Li2IrBr2Cl4 (P-1)

Li2IrBr2Cl4 was derived from Li2IrCl6 (R-3; itself a constructed crystal) by replacing 33.3% of the Cl by Br in an ordered pattern.

Structure relaxed by r2SCAN+D3(BJ) in the program VASP. Relaxed separately: optPBE-vdW (VASP).

Computing times, on virtual CPUs of a shared Intel Xeon server
Method | k-points | One run
r2SCAN+D3(BJ) (VASP) | 7×7×7 | 4.1 min on 12 CPUs
optPBE-vdW (VASP) | 7×7×7 | 3 min on 8 CPUs
One run is the wall time to compute the 9-atom cell from scratch, at fixed geometry with those k-points, plus any analysis of its bands, orbitals and charges, which differs between methods.

The formation energy's elemental references include the Br2 molecule. optPBE-vdW is a nonlocal van der Waals functional whose exchange was fitted to molecular dimers. The density of states is a broadened average over interpolated bands, and can be 20% or more from the value at the Fermi level itself.

The crystal is triclinic, P-1 (No. 2), with a = 6.196 Å, b = 6.283 Å, c = 6.676 Å, α = 63.0°, β = 63.4°, γ = 60.5°. Its sites are Li 2i (0.313, 0.362, 0.008); Cl 2i (0.616, 0.233, 0.231), 2i (0.086, 0.379, 0.767); Br 2i (0.239, 0.915, 0.255); Ir 1a (0, 0, 0).

Property | r2SCAN+D3(BJ) | optPBE-vdW
Formation energy (eV/atom) | −1.257 | n/a
Volume per atom (Å³) | 21.44 | 22.70
Density of states within 0.4 eV of E_F (states/eV per atom) | 0.64 | 0.69

It has no band gap in r2SCAN+D3(BJ), and the states at the Fermi level are mainly Ir d and Cl p.